Relaxed surfaces of La2Al3Ga (R-3m)

Miller indices refer to the conventional cell with roughly a = 5.7 Å, c = 14.1 Å. A slab's termination, or an adsorbate's site, needn't be the most stable one. Unless it was free, the lattice is the bulk crystal's, which may come from another functional.

A (0001) slab (12 Al, 4 Ga and 8 La atoms), relaxed in RPBE:
24
Lattice="5.7718 0 0 0 9.997 0 0 0 25.1794" pbc="T T F"
Ga 0 9.974 8.004
La 2.886 1.41 8.358
La 0 6.88 8.458
Al 0 1.679 10.158
Al 1.47 4.181 10.182
Al 4.302 4.181 10.182
Al 2.886 6.631 10.211
Al 1.441 9.167 10.247
Al 4.33 9.167 10.247
La 2.886 1.68 11.866
La 0 6.643 11.883
Ga 0 3.348 12.537
Ga 2.886 8.315 12.642
La 2.886 5.02 13.296
La 0 9.983 13.314
Al 1.444 2.496 14.932
Al 4.327 2.496 14.932
Al 0 5.032 14.968
Al 1.416 7.482 14.997
Al 4.356 7.482 14.997
Al 2.886 9.984 15.021
La 2.886 4.783 16.721
La 0 0.256 16.822
Ga 2.886 1.689 17.175

A (0001) slab with N added as an adsorbate (12 Al, 4 Ga, 8 La and 1 N atoms), relaxed in RPBE with the first 15 atoms held:
25
Lattice="5.7718 0 0 0 9.997 0 0 0 25.1794" pbc="T T F"
Ga 0 9.974 6.754
La 2.886 1.41 7.108
La 0 6.88 7.208
Al 0 1.679 8.908
Al 1.47 4.181 8.932
Al 4.302 4.181 8.932
Al 2.886 6.631 8.961
Al 1.441 9.167 8.997
Al 4.33 9.167 8.997
La 2.886 1.68 10.616
La 0 6.643 10.633
Ga 0 3.348 11.287
Ga 2.886 8.315 11.392
La 2.886 5.02 12.046
La 0 9.983 12.064
Al 2.886 0.127 13.659
Al 1.431 2.493 13.677
Al 4.341 2.494 13.677
Al 0 4.988 13.719
Al 1.491 7.476 13.779
Al 4.281 7.476 13.78
N 0 8.48 14.411
La 2.886 4.711 15.495
La 0 0.3 15.714
Ga 2.887 1.697 15.938

A (0001) slab with N added as an adsorbate (12 Al, 4 Ga, 8 La and 1 N atoms), relaxed in RPBE with the first 15 atoms held:
25
Lattice="5.7718 0 0 0 9.997 0 0 0 25.1794" pbc="T T F"
Ga 0 9.974 6.754
La 2.886 1.41 7.108
La 0 6.88 7.208
Al 0 1.679 8.908
Al 1.47 4.181 8.932
Al 4.302 4.181 8.932
Al 2.886 6.631 8.961
Al 1.441 9.167 8.997
Al 4.33 9.167 8.997
La 2.886 1.68 10.616
La 0 6.643 10.633
Ga 0 3.348 11.287
Ga 2.886 8.315 11.392
La 2.886 5.02 12.046
La 0 9.983 12.064
Al 1.424 2.527 13.625
Al 0.035 5.07 13.625
Al 4.334 2.512 13.678
Al 1.416 7.477 13.7
Al 4.357 7.48 13.728
Al 2.847 9.937 13.747
La 3.123 4.528 15.636
La 5.493 0.524 15.732
N 4.229 2.516 15.682
Ga 2.505 1.497 16.023
